Relaxed structures: PbAlS2F

Shear strain was applied to PbAlS2F between [001] and [100]. The strain is the decrease of the right angle between them, in hundredths of a radian. Indices refer to the conventional cell of the ordered crystal (P4/mmm). Only the atoms relaxed in the strained cells.

PbAlS2F (P4/mmm), +2.25% shear strain between [001] and [100], relaxed in PBEsol (VASP):
{"group": "P2/m", "cell": {"a": 3.752, "b": 4.787, "c": 4.787, "beta": 91.29}, "sites": [["Al", "1a", 0, 0, 0], ["F", "1d", 0.5, 0, 0], ["Pb", "1h", 0.5, 0.5, 0.5], ["S", "1b", 0, 0.5, 0], ["S", "1c", 0, 0, 0.5]]}

PbAlS2F (P4/mmm), +4.5% shear strain between [001] and [100], relaxed in PBEsol (VASP):
{"group": "P2/m", "cell": {"a": 3.753, "b": 4.787, "c": 4.788, "beta": 92.58}, "sites": [["Al", "1a", 0, 0, 0], ["F", "1d", 0.5, 0, 0], ["Pb", "1h", 0.5, 0.5, 0.5], ["S", "1b", 0, 0.5, 0], ["S", "1c", 0, 0, 0.5]]}

PbAlS2F (P4/mmm), +6.75% shear strain between [001] and [100], relaxed in PBEsol (VASP):
{"group": "P2/m", "cell": {"a": 3.754, "b": 4.787, "c": 4.789, "beta": 93.87}, "sites": [["Al", "1a", 0, 0, 0], ["F", "1d", 0.5, 0, 0], ["Pb", "1h", 0.5, 0.5, 0.5], ["S", "1b", 0, 0.5, 0], ["S", "1c", 0, 0, 0.5]]}
